Relaxed structures from a DFT study of interstitial C at the (011) twin boundary in C54 TiSi2

They can include metastable forms and reference structures, such as a clean host or a free molecule. Learned potentials proposed many of the starting structures, and made any amorphous part.

A periodic cell (1 C, 128 Si and 64 Ti atoms), relaxed in r2SCAN with the first 40 atoms held:
193
Lattice="9.5577 5.9227 0 -9.5577 5.9227 0 0 0 23.9105" pbc="T T T"
Ti -0.637 1.711 0
Ti -4.143 4.672 0
Ti 0.637 4.673 0
Ti 5.416 4.672 0
Ti -5.416 7.634 0
Ti -0.637 7.634 0
Ti 4.142 7.634 0
Ti 0.637 10.595 0
Si -3 2.649 1.154
Si 1.779 2.649 1.154
Si -6.558 5.611 1.154
Si -1.779 5.611 1.154
Si 3 5.611 1.154
Si 7.779 5.611 1.154
Si -3 8.572 1.154
Si 1.779 8.572 1.154
Si 0.604 0.649 1.992
Si -5.383 3.61 1.992
Si -0.604 3.61 1.992
Si 4.175 3.611 1.992
Si -4.175 6.572 1.992
Si 0.604 6.572 1.992
Si 5.383 6.572 1.992
Si -0.604 9.533 1.992
Si 0.604 0.649 21.918
Si -5.383 3.61 21.918
Si -0.604 3.61 21.918
Si 4.175 3.611 21.918
Si -4.175 6.572 21.918
Si 0.604 6.572 21.918
Si 5.383 6.572 21.918
Si -0.604 9.533 21.918
Si -3 2.649 22.756
Si 1.779 2.649 22.756
Si -6.558 5.611 22.756
Si -1.779 5.611 22.756
Si 3 5.611 22.756
Si 7.779 5.611 22.756
Si -3 8.572 22.756
Si 1.779 8.572 22.756
Ti -1.778 1.576 3.028
Ti -3.004 4.538 3.025
Ti 1.777 4.538 3.026
Ti 6.556 4.538 3.026
Ti -6.559 7.499 3.027
Ti -1.781 7.502 3.031
Ti 3.002 7.502 3.024
Ti 1.777 10.461 3.025
Si 0.59 2.509 3.978
Si -5.372 5.471 3.976
Si -0.595 5.473 3.972
Si 4.19 5.473 3.974
Si -4.2 8.442 3.98
Si 0.589 8.438 3.975
Si 5.367 8.435 3.975
Si -0.59 11.393 3.977
Si -1.79 3.522 5.016
Si 2.99 3.526 5.022
Si -7.772 6.489 5.024
Si -3.012 6.49 5.008
Si 1.786 6.494 5.008
Si 6.565 6.482 5.02
Si -1.794 9.45 5.019
Si 2.987 9.449 5.018
Ti -0.597 1.479 5.975
Ti -4.191 4.448 5.978
Ti 5.37 4.442 5.976
Ti 0.596 4.46 5.958
Ti -5.388 7.411 5.979
Ti -0.606 7.415 5.963
Ti 4.185 7.415 5.971
Ti 0.591 10.375 5.986
Si -2.991 2.403 6.918
Si 1.781 2.414 6.937
Si -6.573 5.369 6.934
Si -1.829 5.412 6.921
Si 2.998 5.382 6.903
Si 7.759 5.362 6.933
Si -3.003 8.329 6.933
Si 1.783 8.325 6.916
Si -0.677 3.477 7.874
Si 0.587 0.443 7.991
Si -5.372 3.413 7.971
Si 4.164 3.424 7.989
Si -4.212 6.39 7.983
Si 0.567 6.401 7.953
Si 5.377 6.377 7.962
Si -0.606 9.338 7.975
Ti -1.759 1.386 8.931
Ti 6.549 4.34 8.934
Ti -3.002 4.355 8.931
Ti 1.782 4.42 8.87
Ti -1.802 7.31 8.935
Ti 2.991 7.312 8.921
Ti 1.774 10.235 8.907
Ti -6.63 7.326 9.008
Si 0.5 2.405 9.7
Si -5.361 5.251 9.945
Si 4.221 5.31 9.926
Si -0.593 5.263 9.954
Si -4.215 8.23 9.969
Si 0.584 8.211 9.963
Si 5.394 8.219 9.96
Si -0.587 11.17 9.989
Si -1.771 3.269 10.806
Si 2.958 3.373 10.831
Si -3.026 6.239 10.812
Si 1.766 6.228 10.806
Si 6.572 6.228 10.807
Si -1.796 9.181 10.813
Si 2.995 9.162 10.806
Si -7.6 5.885 10.913
C 1.693 1.816 11.048
Ti -0.486 1.27 11.925
Ti 0.679 4.1 11.935
Ti -4.142 4.186 11.964
Ti 5.393 4.19 11.957
Ti -5.504 7.17 11.951
Ti -0.641 7.152 11.957
Ti 4.153 7.157 11.957
Ti 0.61 10.053 12.004
Si -1.757 3.223 13.111
Si -2.996 6.196 13.114
Si 1.779 6.205 13.108
Si 6.573 6.21 13.115
Si -1.791 9.167 13.117
Si 2.993 9.175 13.119
Si 3.092 3.334 13.182
Si -7.805 6.12 13.207
Si -0.592 5.237 13.937
Si 0.611 2.26 14.039
Si -5.381 5.241 13.974
Si 4.21 5.303 13.97
Si -4.172 8.195 13.958
Si 0.592 8.182 13.97
Si 5.393 8.211 13.951
Si -0.616 11.155 13.971
Ti -1.774 1.359 14.994
Ti -2.994 4.323 14.98
Ti 1.777 4.329 15.001
Ti 6.557 4.326 14.994
Ti -6.558 7.292 14.985
Ti -1.786 7.28 14.982
Ti 2.996 7.298 14.99
Ti 1.777 10.2 15.035
Si 0.595 0.421 15.943
Si -5.359 3.396 15.943
Si -0.597 3.399 15.944
Si 4.19 3.394 15.946
Si -4.189 6.356 15.944
Si 0.585 6.354 15.945
Si -0.603 9.312 15.944
Si 5.381 6.361 15.96
Si -2.986 2.39 16.985
Si 1.789 2.381 16.989
Si -6.56 5.342 16.996
Si -1.791 5.344 16.985
Si 2.992 5.348 16.985
Si 7.768 5.342 16.992
Si -2.99 8.306 16.986
Si 1.787 8.298 16.997
Ti -0.594 1.462 17.94
Ti -4.178 4.431 17.939
Ti 0.597 4.428 17.935
Ti 5.376 4.43 17.939
Ti -5.375 7.388 17.94
Ti -0.598 7.384 17.943
Ti 4.184 7.384 17.942
Ti 0.597 10.351 17.933
Si -1.785 3.508 18.893
Si 2.992 3.511 18.892
Si -7.769 6.472 18.893
Si -2.991 6.472 18.893
Si 1.788 6.465 18.898
Si 6.568 6.47 18.895
Si -1.786 9.428 18.895
Si 2.994 9.428 18.895
Si 0.591 2.499 19.935
Si -5.368 5.461 19.935
Si -0.588 5.458 19.937
Si 4.19 5.458 19.937
Si -4.19 8.423 19.936
Si 0.593 8.419 19.934
Si 5.369 8.422 19.935
Si -0.588 11.38 19.935
Ti -1.776 1.57 20.884
Ti -2.999 4.529 20.885
Ti 1.779 4.529 20.887
Ti 6.558 4.53 20.886
Ti -6.556 7.493 20.885
Ti -1.776 7.493 20.884
Ti 3.002 7.492 20.885
Ti 1.779 10.451 20.887

A slab (1 C, 128 Si and 64 Ti atoms), relaxed in r2SCAN with the first 40 atoms held:
193
Lattice="9.5577 5.9227 0 -9.5577 5.9227 0 0 0 36.36" pbc="T T F"
Si 0.636 0.672 14.702
Si -5.349 3.63 14.705
Si -0.57 3.63 14.705
Si 4.209 3.63 14.705
Si -4.143 6.595 14.702
Si 0.636 6.595 14.702
Si 5.415 6.595 14.702
Si -0.57 9.553 14.705
Si -2.964 2.669 15.547
Si 1.815 2.669 15.547
Si -6.527 5.633 15.548
Si -1.748 5.633 15.548
Si 3.031 5.633 15.548
Si 7.81 5.633 15.548
Si -2.964 8.592 15.547
Si 1.815 8.592 15.547
Ti -0.604 1.732 16.701
Ti -4.108 4.691 16.7
Ti 0.671 4.692 16.7
Ti 5.45 4.691 16.7
Ti -5.383 7.656 16.701
Ti -0.604 7.655 16.701
Ti 4.175 7.655 16.701
Ti 0.671 10.614 16.7
Si -2.963 2.673 17.856
Si 1.816 2.673 17.856
Si -6.526 5.635 17.856
Si -1.747 5.635 17.856
Si 3.032 5.635 17.856
Si 7.811 5.635 17.856
Si -2.963 8.596 17.856
Si 1.816 8.596 17.856
Si 0.637 0.671 18.694
Si -5.348 3.632 18.695
Si -0.569 3.632 18.695
Si 4.21 3.632 18.695
Si -4.142 6.594 18.694
Si 0.637 6.594 18.694
Si 5.416 6.594 18.694
Si -0.569 9.555 18.695
Si -0.214 3.078 6.498
Si 4.565 3.078 6.498
Si -0.214 9 6.498
Si 4.566 9 6.499
Si -5.43 5.339 6.906
Si -0.651 5.34 6.906
Si 4.128 5.34 6.906
Si -0.651 11.263 6.906
Ti -2.95 4.286 7.747
Ti 1.829 4.285 7.746
Ti 6.608 4.286 7.746
Ti 1.829 10.208 7.747
Ti -1.767 1.413 7.801
Ti -6.546 7.336 7.801
Ti -1.767 7.336 7.801
Ti 3.012 7.336 7.801
Si -8.889 6.335 8.734
Si -4.11 6.335 8.734
Si 0.669 6.335 8.734
Si 5.447 6.335 8.734
Si -5.332 3.396 8.818
Si -0.554 3.397 8.818
Si 4.225 3.397 8.818
Si -0.554 9.319 8.818
Si -2.966 2.44 9.727
Si 1.812 2.441 9.727
Si -6.502 5.354 9.726
Si -1.723 5.354 9.726
Si 3.056 5.354 9.726
Si 7.835 5.354 9.725
Si -2.966 8.363 9.727
Si 1.812 8.363 9.727
Ti -0.564 1.477 10.703
Ti -4.131 4.471 10.728
Ti 0.648 4.471 10.728
Ti 5.427 4.471 10.728
Ti -5.343 7.4 10.703
Ti -0.564 7.4 10.703
Ti 4.215 7.4 10.703
Ti 0.648 10.394 10.728
Si -1.752 3.527 11.686
Si 3.026 3.527 11.686
Si -7.726 6.507 11.668
Si -2.947 6.507 11.668
Si 1.831 6.507 11.668
Si 6.611 6.507 11.668
Si -1.752 9.45 11.686
Si 3.026 9.45 11.686
Si 0.622 2.517 12.719
Si -5.333 5.48 12.723
Si -0.554 5.481 12.723
Si 4.225 5.48 12.723
Si -4.157 8.44 12.719
Si 0.622 8.44 12.719
Si 5.401 8.44 12.719
Si -0.554 11.403 12.723
Ti -1.749 1.593 13.671
Ti -2.965 4.554 13.672
Ti 1.814 4.553 13.672
Ti 6.593 4.554 13.672
Ti -6.528 7.515 13.671
Ti -1.749 7.516 13.671
Ti 3.03 7.516 13.67
Ti 1.814 10.476 13.672
Ti -1.745 1.594 19.73
Ti -2.967 4.556 19.729
Ti 1.813 4.556 19.728
Ti 6.592 4.555 19.727
Ti -6.524 7.518 19.726
Ti -1.745 7.517 19.731
Ti 3.033 7.518 19.726
Ti 1.813 10.478 19.728
Si 0.624 2.528 20.683
Si -5.335 5.49 20.682
Si -0.556 5.487 20.681
Si 4.225 5.491 20.683
Si -4.156 8.45 20.682
Si 5.401 8.45 20.683
Si 0.623 8.451 20.685
Si -0.555 11.41 20.686
Si -1.759 3.542 21.726
Si 3.027 3.543 21.721
Si -7.735 6.501 21.722
Si -2.955 6.499 21.728
Si 1.823 6.5 21.719
Si 6.599 6.5 21.725
Si -1.758 9.458 21.727
Si 3.024 9.458 21.721
Ti -0.567 1.5 22.677
Ti -4.148 4.456 22.676
Ti 0.628 4.466 22.681
Ti 5.41 4.458 22.68
Ti -5.339 7.421 22.684
Ti -0.565 7.415 22.68
Ti 4.218 7.417 22.684
Ti 0.632 10.382 22.687
Si -2.959 2.418 23.637
Si 1.822 2.433 23.629
Si -6.525 5.38 23.628
Si 3.021 5.38 23.632
Si 7.794 5.375 23.636
Si -2.954 8.338 23.645
Si 1.825 8.334 23.633
Si -1.761 5.381 23.654
Si 0.626 0.46 24.653
Si -5.329 3.426 24.677
Si -0.564 3.429 24.669
Si 4.231 3.447 24.687
Si -4.136 6.366 24.671
Si 0.614 6.388 24.685
Si 5.406 6.359 24.676
Si -0.572 9.335 24.68
Ti -1.76 1.412 25.629
Ti 1.824 4.366 25.644
Ti -6.504 7.341 25.596
Ti 3.031 7.324 25.638
Ti 1.812 10.257 25.609
Ti -2.938 4.341 25.685
Ti 6.608 4.332 25.662
Ti -1.768 7.318 25.663
Si 0.624 2.374 26.628
Si -5.334 5.292 26.605
Si -4.15 8.246 26.648
Si 5.412 8.248 26.616
Si -0.603 11.203 26.567
Si -0.571 5.303 26.656
Si 4.198 5.272 26.663
Si 0.625 8.25 26.656
Si -7.812 6.267 27.317
Si 1.815 6.256 27.529
Si 2.99 3.255 27.615
Si 6.563 6.224 27.567
Si 3.013 9.259 27.621
Si -2.981 6.272 27.702
Si -1.715 3.267 27.782
Si -1.744 9.252 27.756
Ti -0.468 1.18 28.601
Ti -4.167 4.194 28.622
Ti 5.399 4.194 28.616
Ti -5.462 7.155 28.599
Ti 4.165 7.224 28.57
Ti 0.619 10.321 28.58
Ti 0.607 4.262 28.656
Ti -0.52 7.157 28.676
C -7.68 6.252 29.194
Si -2.924 1.841 29.457
Si -1.864 5.049 29.485
Si -2.929 7.964 29.466
Si 1.839 2.197 29.634
Si 7.557 5.282 29.574
Si 1.863 8.391 29.576
Si -6.557 4.771 29.657
Si 2.163 6.045 29.842

A slab (128 Si and 64 Ti atoms), relaxed in r2SCAN with the first 40 atoms held:
192
Lattice="9.5577 5.9227 0 -9.5577 5.9227 0 0 0 36.36" pbc="T T F"
Si 0.636 0.672 14.702
Si -5.349 3.63 14.705
Si -0.57 3.63 14.705
Si 4.209 3.63 14.705
Si -4.143 6.595 14.702
Si 0.636 6.595 14.702
Si 5.415 6.595 14.702
Si -0.57 9.553 14.705
Si -2.964 2.669 15.547
Si 1.815 2.669 15.547
Si -6.527 5.633 15.548
Si -1.748 5.633 15.548
Si 3.031 5.633 15.548
Si 7.81 5.633 15.548
Si -2.964 8.592 15.547
Si 1.815 8.592 15.547
Ti -0.604 1.732 16.701
Ti -4.108 4.691 16.7
Ti 0.671 4.692 16.7
Ti 5.45 4.691 16.7
Ti -5.383 7.656 16.701
Ti -0.604 7.655 16.701
Ti 4.175 7.655 16.701
Ti 0.671 10.614 16.7
Si -2.963 2.673 17.856
Si 1.816 2.673 17.856
Si -6.526 5.635 17.856
Si -1.747 5.635 17.856
Si 3.032 5.635 17.856
Si 7.811 5.635 17.856
Si -2.963 8.596 17.856
Si 1.816 8.596 17.856
Si 0.637 0.671 18.694
Si -5.348 3.632 18.695
Si -0.569 3.632 18.695
Si 4.21 3.632 18.695
Si -4.142 6.594 18.694
Si 0.637 6.594 18.694
Si 5.416 6.594 18.694
Si -0.569 9.555 18.695
Si -0.216 3.078 6.498
Si 4.563 3.078 6.498
Si -0.215 9.001 6.498
Si 4.564 9 6.499
Si -5.431 5.34 6.906
Si -0.652 5.341 6.906
Si 4.127 5.34 6.905
Si -0.652 11.263 6.906
Ti -2.951 4.286 7.746
Ti 1.828 4.286 7.746
Ti 6.606 4.286 7.746
Ti 1.828 10.209 7.747
Ti -1.769 1.413 7.801
Ti -6.547 7.336 7.802
Ti -1.769 7.336 7.801
Ti 3.01 7.336 7.802
Si 0.667 0.412 8.734
Si -4.112 6.335 8.734
Si 0.667 6.335 8.734
Si 5.446 6.335 8.734
Si -5.334 3.397 8.818
Si -0.555 3.397 8.818
Si 4.224 3.397 8.818
Si -0.555 9.319 8.818
Si -2.968 2.441 9.727
Si 1.811 2.441 9.727
Si -6.503 5.354 9.726
Si -1.724 5.354 9.726
Si 3.055 5.354 9.726
Si 7.834 5.354 9.726
Si -2.968 8.363 9.727
Si 1.811 8.363 9.727
Ti -0.565 1.477 10.704
Ti -4.132 4.471 10.728
Ti 0.647 4.471 10.728
Ti 5.426 4.471 10.728
Ti -5.344 7.4 10.703
Ti -0.565 7.4 10.703
Ti 4.214 7.4 10.703
Ti 0.647 10.394 10.728
Si -1.753 3.527 11.686
Si 3.026 3.527 11.686
Si -7.727 6.507 11.668
Si -2.948 6.507 11.668
Si 1.831 6.507 11.668
Si 6.61 6.507 11.668
Si -1.753 9.45 11.686
Si 3.026 9.45 11.686
Si 0.621 2.517 12.719
Si -5.334 5.48 12.723
Si -0.555 5.481 12.723
Si 4.224 5.48 12.723
Si -4.158 8.44 12.719
Si 0.621 8.44 12.719
Si 5.4 8.44 12.719
Si -0.555 11.403 12.723
Ti -1.749 1.593 13.67
Ti -2.965 4.554 13.672
Ti 1.814 4.554 13.672
Ti 6.593 4.554 13.672
Ti -6.528 7.516 13.671
Ti -1.749 7.516 13.671
Ti 3.03 7.516 13.671
Ti 1.814 10.476 13.672
Ti -1.745 1.594 19.727
Ti -2.967 4.557 19.729
Ti 1.813 4.555 19.728
Ti 6.591 4.554 19.728
Ti -6.525 7.517 19.728
Ti -1.746 7.517 19.729
Ti 3.033 7.518 19.728
Ti 1.813 10.477 19.727
Si 0.623 2.527 20.684
Si -5.335 5.49 20.683
Si -0.555 5.488 20.683
Si 4.222 5.489 20.683
Si -4.158 8.448 20.686
Si 0.622 8.451 20.682
Si 5.401 8.451 20.683
Si -0.556 11.41 20.681
Si -1.757 3.54 21.724
Si 3.022 3.536 21.725
Si -7.735 6.5 21.723
Si -2.954 6.502 21.728
Si 1.82 6.502 21.724
Si 6.598 6.499 21.721
Si -1.76 9.46 21.725
Si 3.022 9.464 21.723
Ti -0.569 1.495 22.675
Ti -4.149 4.461 22.68
Ti 0.63 4.455 22.68
Ti 5.409 4.453 22.678
Ti -5.339 7.419 22.692
Ti -0.563 7.418 22.679
Ti 4.212 7.417 22.678
Ti 0.629 10.383 22.68
Si -2.961 2.415 23.633
Si 1.819 2.419 23.64
Si -6.536 5.386 23.643
Si -1.756 5.381 23.646
Si 3.02 5.378 23.635
Si 7.796 5.377 23.639
Si -2.952 8.341 23.648
Si 1.817 8.339 23.631
Si 0.612 0.457 24.664
Si -5.339 3.414 24.659
Si -0.563 3.415 24.667
Si 4.223 3.427 24.685
Si -4.146 6.369 24.684
Si 0.619 6.372 24.675
Si 5.399 6.359 24.662
Si -0.575 9.34 24.667
Ti -1.763 1.397 25.629
Ti 1.827 4.347 25.631
Ti -6.531 7.329 25.645
Ti 3.017 7.321 25.631
Ti 1.803 10.294 25.631
Ti -2.941 4.345 25.655
Ti 6.605 4.349 25.655
Ti -1.765 7.319 25.669
Si 0.637 2.336 26.61
Si -5.324 5.302 26.65
Si -0.575 5.283 26.621
Si 4.201 5.307 26.645
Si 5.415 8.241 26.579
Si -4.149 8.267 26.65
Si 0.618 8.263 26.614
Si -0.575 11.207 26.621
Si 3.045 9.255 27.474
Si 6.582 6.237 27.587
Si -7.782 6.313 27.608
Si 1.793 6.286 27.596
Si -1.741 3.284 27.72
Si 3.012 3.347 27.701
Si -2.975 6.254 27.707
Si -1.77 9.279 27.747
Ti -0.522 1.242 28.572
Ti -4.12 4.13 28.596
Ti 0.629 4.23 28.599
Ti -5.365 7.197 28.611
Ti -0.575 7.2 28.603
Ti 4.197 7.292 28.61
Ti 0.647 10.167 28.607
Ti 5.38 4.261 28.653
Si -2.882 1.857 29.452
Si 1.926 2.085 29.476
Si -1.816 5.048 29.459
Si 2.831 5.29 29.53
Si -2.965 7.971 29.453
Si 7.646 5.243 29.56
Si 1.767 7.737 29.642
Si 3.11 9.668 29.772

A slab (1 C, 128 Si and 64 Ti atoms), relaxed in r2SCAN with the first 40 atoms held:
193
Lattice="9.5577 5.9227 0 -9.5577 5.9227 0 0 0 36.36" pbc="T T F"
Si 0.636 0.672 14.702
Si -5.349 3.63 14.705
Si -0.57 3.63 14.705
Si 4.209 3.63 14.705
Si -4.143 6.595 14.702
Si 0.636 6.595 14.702
Si 5.415 6.595 14.702
Si -0.57 9.553 14.705
Si -2.964 2.669 15.547
Si 1.815 2.669 15.547
Si -6.527 5.633 15.548
Si -1.748 5.633 15.548
Si 3.031 5.633 15.548
Si 7.81 5.633 15.548
Si -2.964 8.592 15.547
Si 1.815 8.592 15.547
Ti -0.604 1.732 16.701
Ti -4.108 4.691 16.7
Ti 0.671 4.692 16.7
Ti 5.45 4.691 16.7
Ti -5.383 7.656 16.701
Ti -0.604 7.655 16.701
Ti 4.175 7.655 16.701
Ti 0.671 10.614 16.7
Si -2.963 2.673 17.856
Si 1.816 2.673 17.856
Si -6.526 5.635 17.856
Si -1.747 5.635 17.856
Si 3.032 5.635 17.856
Si 7.811 5.635 17.856
Si -2.963 8.596 17.856
Si 1.816 8.596 17.856
Si 0.637 0.671 18.694
Si -5.348 3.632 18.695
Si -0.569 3.632 18.695
Si 4.21 3.632 18.695
Si -4.142 6.594 18.694
Si 0.637 6.594 18.694
Si 5.416 6.594 18.694
Si -0.569 9.555 18.695
Si -0.214 3.078 6.499
Si 4.566 3.077 6.499
Si -0.215 9.001 6.499
Si 4.566 9 6.499
Si -5.43 5.339 6.906
Si -0.651 5.34 6.906
Si 4.128 5.339 6.906
Si -0.651 11.263 6.906
Ti -2.95 4.286 7.747
Ti 1.828 4.286 7.747
Ti 6.608 4.286 7.747
Ti 1.828 10.208 7.747
Ti -1.768 1.413 7.801
Ti -6.546 7.336 7.802
Ti -1.768 7.336 7.801
Ti 3.012 7.336 7.801
Si -8.889 6.335 8.734
Si -4.111 6.335 8.734
Si 0.668 6.335 8.734
Si 5.447 6.335 8.734
Si -5.333 3.397 8.818
Si -0.554 3.396 8.818
Si 4.225 3.397 8.818
Si -0.554 9.319 8.818
Si -2.967 2.441 9.727
Si 1.812 2.441 9.727
Si -6.502 5.354 9.726
Si -1.723 5.354 9.726
Si 3.056 5.354 9.726
Si 7.835 5.354 9.726
Si -2.966 8.363 9.727
Si 1.812 8.363 9.727
Ti -0.564 1.477 10.703
Ti -4.131 4.471 10.728
Ti 0.648 4.471 10.728
Ti 5.427 4.471 10.729
Ti -5.343 7.4 10.704
Ti -0.564 7.4 10.704
Ti 4.215 7.4 10.703
Ti 0.648 10.394 10.728
Si -1.752 3.527 11.686
Si 3.026 3.527 11.686
Si -7.727 6.507 11.668
Si -2.947 6.507 11.668
Si 1.831 6.507 11.668
Si 6.61 6.507 11.668
Si -1.752 9.449 11.686
Si 3.026 9.45 11.686
Si 0.622 2.517 12.719
Si -5.333 5.48 12.723
Si -0.554 5.48 12.723
Si 4.225 5.48 12.723
Si -4.157 8.44 12.719
Si 0.622 8.44 12.719
Si 5.4 8.44 12.719
Si -0.554 11.403 12.723
Ti -1.749 1.593 13.671
Ti -2.965 4.554 13.672
Ti 1.814 4.554 13.672
Ti 6.593 4.553 13.672
Ti -6.528 7.516 13.67
Ti -1.749 7.516 13.671
Ti 3.03 7.515 13.671
Ti 1.814 10.476 13.672
Ti -1.744 1.594 19.728
Ti -2.965 4.557 19.727
Ti 1.812 4.556 19.728
Ti 6.591 4.556 19.726
Ti -6.524 7.518 19.728
Ti -1.744 7.517 19.729
Ti 3.033 7.519 19.729
Ti 1.813 10.478 19.73
Si 0.624 2.526 20.686
Si -5.333 5.489 20.681
Si -0.556 5.487 20.683
Si 4.224 5.49 20.679
Si 0.624 8.449 20.682
Si -4.156 8.451 20.681
Si 5.402 8.453 20.682
Si -0.556 11.411 20.682
Si -1.756 3.54 21.724
Si 3.026 3.541 21.72
Si -7.735 6.498 21.723
Si -2.958 6.503 21.724
Si 1.822 6.503 21.723
Si 6.598 6.494 21.719
Si -1.758 9.457 21.72
Si 3.022 9.467 21.729
Ti -0.566 1.496 22.684
Ti -4.152 4.464 22.682
Ti 0.632 4.464 22.682
Ti 5.406 4.453 22.674
Ti -5.342 7.424 22.681
Ti -0.562 7.424 22.68
Ti 4.215 7.422 22.677
Ti 0.63 10.382 22.681
Si -2.967 2.414 23.618
Si 1.837 2.417 23.63
Si -6.539 5.387 23.649
Si -1.758 5.394 23.639
Si 3.024 5.384 23.634
Si 7.797 5.365 23.63
Si -2.951 8.347 23.64
Si 1.823 8.349 23.646
Si 0.644 0.453 24.672
Si -5.352 3.447 24.674
Si -0.56 3.413 24.655
Si 4.223 3.441 24.689
Si -4.159 6.401 24.683
Si 0.63 6.395 24.667
Si 5.4 6.363 24.663
Si -0.556 9.355 24.696
Ti -1.747 1.356 25.586
Ti 1.817 4.349 25.617
Ti -2.985 4.375 25.618
Ti 6.609 4.348 25.661
Ti -6.519 7.327 25.656
Ti -1.765 7.337 25.66
Ti 3.028 7.338 25.658
Ti 1.831 10.268 25.672
Si 5.426 8.212 26.545
Si 0.688 2.303 26.61
Si -0.576 5.335 26.606
Si 4.196 5.295 26.639
Si -4.124 8.24 26.633
Si -0.553 11.214 26.621
Si -5.309 5.3 26.71
Si 0.645 8.245 26.686
Si -1.628 3.254 27.299
Si 1.798 6.224 27.547
Si 3.028 3.321 27.608
Si -7.708 6.249 27.562
Si 6.578 6.274 27.576
Si -2.952 6.216 27.713
Si -1.732 9.246 27.73
Si 3.062 9.254 27.667
Ti -3.945 4.034 28.546
Ti -0.518 1.332 28.648
Ti 0.449 4.246 28.635
Ti 5.428 4.228 28.57
Ti 4.188 7.219 28.565
Ti -5.373 7.253 28.598
Ti 0.565 10.244 28.65
Ti -0.569 7.097 28.669
C -1.761 3.214 29.166
Si -2.943 7.986 29.406
Si 1.711 8.175 29.435
Si 1.813 2.424 29.524
Si 7.543 5.383 29.605
Si -1.914 5.097 29.682
Si 6.632 7.691 29.666
Si 2.242 5.896 29.829
Si -7.488 6.083 29.891
